Relaxed point defects in As2S15 (C2/c)

Each is one defect in a periodic cell, named by the atoms that it adds and removes. Nearby atoms may have rearranged, and its site needn't be the most stable one. Unless it was free, the lattice is the bulk crystal's, which may come from another functional.

P in place of one S atom (As12PS89, charge -1), loosely relaxed in r2SCAN+rVV10:
102
Lattice="0 13.1527 0 -8.0354 0 12.7238 7.3717 6.5764 13.2788" pbc="T T T"
S 0.477 0.861 1.256
S 0.439 5.293 1.291
S 0.457 9.675 1.305
As -0.16 2.127 3.064
As -0.237 6.54 3.086
As -0.237 10.953 3.079
S -1.99 0.762 3.165
S 0.634 5.465 4.905
S 0.633 9.881 4.905
S 0.644 14.234 4.932
S 2.285 6.581 5.363
S 2.282 10.993 5.378
S 2.296 15.299 5.459
S -1.926 2.577 6.883
S -1.917 6.956 6.884
S -1.917 11.347 6.879
S -3.576 3.493 7.663
S -0.262 3.49 7.683
S -3.554 7.886 7.668
S -0.243 7.867 7.674
S -3.553 12.28 7.66
S -0.242 12.253 7.672
S 3.426 5.342 8.622
S 3.432 9.722 8.63
S 3.426 14.086 8.626
S 0.435 6.693 9.204
S 0.431 11.08 9.206
S 0.42 15.457 9.204
As -4.245 6.615 9.445
As -4.24 11.005 9.438
As -4.25 2.242 9.466
S -6.022 8.018 9.547
S 2.922 4.502 10.428
S 2.921 8.88 10.435
S 2.924 13.264 10.444
S -0.075 3.132 11.018
S -0.07 7.53 11.011
S -0.083 11.916 11.012
S -3.377 3.328 11.273
S -3.378 7.681 11.276
S -3.394 12.073 11.271
S -1.732 6.569 11.748
S -1.751 10.958 11.741
S -1.751 15.352 11.768
S 3.606 5.667 11.964
S 3.585 10.057 11.968
S 3.603 14.453 11.963
S 5.268 9.16 12.766
S 5.273 13.544 12.762
S 5.274 17.898 12.753
S -5.922 1.729 13.149
S -5.945 6.217 13.245
S -5.935 10.592 13.242
S -4.306 5.243 14.031
S -4.269 9.682 14.047
S -4.173 14.033 14.023
S 1.04 4.363 14.265
S 1.074 8.772 14.26
S 1.066 13.165 14.251
S 2.718 7.656 14.734
S 2.71 12.048 14.733
S 2.688 16.408 14.739
S -0.59 7.809 14.993
S -0.599 12.208 14.981
S -0.637 16.541 15.025
S -3.585 6.407 15.549
P -3.52 15.277 15.543
S -3.594 10.868 15.57
S 5.358 16.119 16.449
S 5.356 11.713 16.459
As 3.611 8.731 16.55
As 3.581 13.122 16.558
As 3.562 17.497 16.551
S -1.079 4.284 16.817
S -1.101 8.651 16.795
S -1.126 13.059 16.774
S -4.035 14.366 17.343
S -4.092 5.603 17.369
S -4.096 10.022 17.372
S -0.41 7.473 18.32
S 2.904 7.464 18.327
S -0.423 11.868 18.307
S 2.89 11.854 18.337
S -0.43 16.245 18.343
S 2.893 16.222 18.337
S 1.262 8.392 19.106
S 1.241 12.782 19.106
S 1.256 17.148 19.126
S -2.946 4.386 20.607
S -2.939 8.756 20.627
S -2.937 13.129 20.636
S -1.305 5.5 21.096
S -1.292 9.862 21.104
S -1.307 14.265 21.105
S 1.339 10.217 22.824
S 1.346 18.972 22.813
As -0.435 13.2 22.928
As -0.432 17.574 22.912
As -0.436 8.818 22.957
S -1.143 10.108 24.707
S -1.122 14.473 24.706
S -1.119 18.825 24.701

P in place of one S atom (As12PS89, charge +1), loosely relaxed in r2SCAN+rVV10:
102
Lattice="0 13.1527 0 -8.0354 0 12.7238 7.3717 6.5764 13.2788" pbc="T T T"
S 0.19 1.128 1.151
S 0.418 5.234 1.315
S 0.475 9.592 1.306
As -0.267 2.294 3.046
As -0.25 6.457 3.134
As -0.236 10.851 3.075
S -2.052 5.082 3.25
S -1.947 0.826 3.36
S 1.093 14.252 4.563
S 2.658 2.388 4.815
S 0.678 5.325 4.907
S 0.627 9.782 4.901
S 2.285 6.484 5.404
S 2.256 10.908 5.393
S -1.921 2.526 6.897
S -1.936 6.916 6.888
S -1.979 11.314 6.879
S -0.22 3.419 7.647
S -0.298 12.264 7.602
S -3.533 3.464 7.719
S -0.24 7.806 7.655
S -3.558 7.878 7.67
S -3.601 12.237 7.701
S 3.46 9.737 8.573
S 3.469 14.239 8.582
S 3.457 5.372 8.655
S 0.436 11.098 9.116
S 0.432 6.63 9.19
S 0.463 15.422 9.191
As -4.242 2.176 9.476
As -4.223 6.631 9.475
As -4.235 11.003 9.528
S -5.984 3.619 9.619
S -6.005 8.03 9.593
S -6.015 12.402 9.649
S 2.934 13.308 10.334
S 2.939 4.513 10.446
S 2.924 8.913 10.376
S -0.02 11.943 10.933
S -0.043 3.1 11.001
S -0.037 7.49 10.994
S -3.334 7.719 11.278
S -3.327 12.102 11.322
S -3.356 3.153 11.36
S -1.715 6.564 11.743
S -1.659 10.993 11.736
S -1.663 15.227 11.743
S 3.54 10.129 11.9
S 3.591 14.405 11.932
S 3.588 5.686 11.991
S 5.226 9.275 12.716
S 5.248 13.456 12.711
S 5.252 17.923 12.796
S -6.038 1.802 13.207
S -6.003 6.204 13.25
S -5.939 10.57 13.27
S -4.3 5.318 14.004
S -4.239 9.683 14.046
S 1.077 4.337 14.233
S 1.107 13.168 14.18
S 1.139 8.734 14.293
S -4.743 13.916 14.478
S 2.718 16.39 14.735
S 2.808 7.663 14.791
S 2.667 11.986 14.757
S -0.636 12.374 14.926
S -0.521 7.762 15.016
S -0.609 16.573 14.984
S -3.607 6.481 15.538
S -3.566 10.828 15.599
P -4.009 15.446 15.668
S 5.348 16.044 16.464
As 3.531 13.063 16.591
As 3.592 17.475 16.554
As 3.57 8.734 16.67
S -0.956 13.339 16.72
S -1.097 4.31 16.77
S -1.061 8.617 16.806
S -4.053 5.615 17.352
S -4.091 9.979 17.395
S -3.565 14.381 17.426
S -0.421 7.437 18.349
S -0.524 12.07 18.278
S 2.863 16.226 18.333
S 2.88 7.41 18.401
S 2.778 11.8 18.353
S -0.443 16.338 18.351
S 1.196 12.823 19.13
S 1.259 17.211 19.116
S 1.238 8.34 19.175
S -2.903 4.435 20.643
S -2.896 8.778 20.6
S -2.903 13.275 20.576
S -1.254 9.912 21.049
S -1.251 14.355 21.104
S -1.254 5.528 21.151
As -0.449 8.866 22.916
As -0.405 13.196 22.885
As -0.427 17.581 22.978
S -1.178 10.198 24.63
S -1.133 14.394 24.7
S -1.134 18.846 24.754

P in place of one S atom (As12PS89, atomic moments summing to 0.6 μB), loosely relaxed in r2SCAN+rVV10:
102
Lattice="0 13.1527 0 -8.0354 0 12.7238 7.3717 6.5764 13.2788" pbc="T T T"
S 0.042 1.181 1.162
S 0.423 5.125 1.335
S 0.609 9.408 1.372
As -0.161 10.891 2.946
As -0.581 2.164 3.121
As -0.209 6.42 3.118
S -1.853 9.424 3.292
S 0.427 14.034 4.72
S 0.612 5.328 4.948
S 0.711 10.107 4.917
S 2.138 15.125 4.863
S 2.342 11.278 5.278
S 2.209 6.492 5.465
S -1.966 2.488 6.895
S -1.879 6.907 6.923
S -1.887 11.39 6.878
S -0.274 3.428 7.62
S -3.587 3.441 7.686
S -0.194 7.794 7.71
S -3.492 7.858 7.727
S -3.534 12.271 7.696
S -0.235 12.32 7.688
S 3.406 9.705 8.549
S 3.526 14.295 8.475
S 3.523 5.439 8.755
S 0.472 11.097 9.164
S 0.449 15.471 9.178
S 0.451 6.62 9.258
As -4.282 2.176 9.474
As -4.203 6.582 9.49
As -4.149 10.986 9.493
S -6.038 3.609 9.58
S -5.967 8.003 9.568
S -5.935 12.37 9.64
S 3.014 13.318 10.211
S 2.875 8.915 10.375
S 3.02 4.557 10.537
S -0.094 3.161 10.969
S 0.034 11.901 11.003
S -0.042 7.495 11.053
S -3.403 3.219 11.316
S -3.362 7.647 11.337
S -3.273 12.037 11.332
S -1.717 15.289 11.711
S -1.706 6.552 11.816
S -1.612 10.93 11.767
S 3.626 14.405 11.838
S 3.481 10.181 11.859
S 3.787 5.661 12.087
S 5.276 13.46 12.636
S 5.164 9.356 12.709
S 5.417 17.79 12.831
S -5.822 10.314 13.225
S -5.931 5.976 13.281
S -6.08 1.816 13.581
S 1.423 17.371 14.037
S -4.123 9.552 14.11
S -4.283 5.101 14.163
S 0.767 8.971 14.325
S 1.05 13.219 14.329
S -5.008 13.495 14.521
S 2.42 7.83 14.671
S 2.933 16.185 14.719
S 2.699 12.09 14.757
S -0.35 16.738 14.859
S -0.849 7.927 15.05
S -0.6 12.264 15.084
S -3.68 6.383 15.643
S -3.47 10.85 15.553
S 5.035 7.335 16.319
P -4.366 14.2 16.433
S -3.034 15.623 16.39
S 5.325 11.672 16.454
S -0.61 4.673 16.583
As 3.299 8.762 16.564
As 3.602 13.134 16.589
As 3.68 17.325 16.551
S -1.306 8.652 16.922
S -1.051 13.019 16.941
S -4.045 10.205 17.422
S -4.121 5.59 17.472
S -0.347 16.57 18.189
S 2.687 7.396 18.291
S 2.942 16.102 18.346
S -0.607 7.434 18.408
S -0.315 11.782 18.399
S 2.971 11.867 18.397
S 1.386 17.171 19.115
S 1.097 8.3 19.187
S 1.318 12.747 19.203
S -2.841 13.387 20.401
S -2.947 8.738 20.6
S -2.863 4.498 20.692
S -1.19 14.436 20.998
S -1.31 9.855 21.087
S -1.198 5.559 21.213
As -0.402 13.214 22.777
As -0.495 8.844 22.975
As -0.325 17.525 22.962
S -1.229 10.253 24.618
S -1.088 14.379 24.64
S -0.945 18.698 24.828
